Relaxed surfaces of La2Be2O5 (C2/c)

Miller indices refer to the conventional cell with roughly a = 7.5 Å, b = 7.3 Å, c = 7.4 Å, beta = 91.5°. A slab's termination, or an adsorbate's site, needn't be the most stable one. Unless it was free, the lattice is the bulk crystal's, which may come from another functional.

A (100) slab (12 Be, 12 La and 30 O atoms), relaxed in r2SCAN with the first 22 atoms held:
54
Lattice="7.3505 0 0 0 7.4318 0 0 0 26.4265" pbc="T T F"
O 1.151 3.382 11.076
O 6.2 7.098 11.076
Be 2.076 0.073 11.585
Be 5.274 3.789 11.585
O 3.675 0.305 11.816
O 5.519 2.163 11.816
O 3.675 4.021 11.816
O 1.832 5.879 11.816
Be 5.274 0.537 12.046
Be 2.076 4.253 12.046
O 1.151 0.944 12.555
O 6.2 4.66 12.555
La 7.09 2.615 13.599
La 0.26 6.331 13.599
O 5.513 0.356 13.698
O 1.838 4.072 13.698
La 3.415 1.813 13.797
La 3.935 5.529 13.797
O 4.826 3.484 14.841
O 2.524 7.2 14.841
Be 5.751 0.174 15.351
Be 1.599 3.89 15.351
O 1.875 2.076 8.099
Be 1.447 3.564 8.092
O 5.476 5.792 8.099
Be 5.903 7.279 8.092
O 0.062 0.081 8.19
O 7.289 3.797 8.19
Be 1.432 0.659 8.401
Be 5.918 4.375 8.401
O 4.922 0.844 8.813
O 2.429 4.56 8.813
O 1.926 0.236 9.884
La 3.376 2.407 9.868
O 5.424 3.951 9.884
La 3.974 6.123 9.868
La 7.002 1.825 9.983
La 0.348 5.54 9.983
O 7.341 0.471 15.568
O 1.876 2.271 15.601
O 0.009 4.186 15.568
O 5.474 5.987 15.601
Be 1.622 0.597 15.858
Be 5.729 4.313 15.858
O 4.818 1.052 16.358
O 2.532 4.768 16.358
La 3.306 2.829 17.37
La 4.045 6.545 17.37
O 1.897 0.329 17.47
O 5.454 4.045 17.47
La 7.039 1.698 17.647
La 0.312 5.413 17.647
O 1.164 3.381 18.438
O 6.186 7.097 18.438
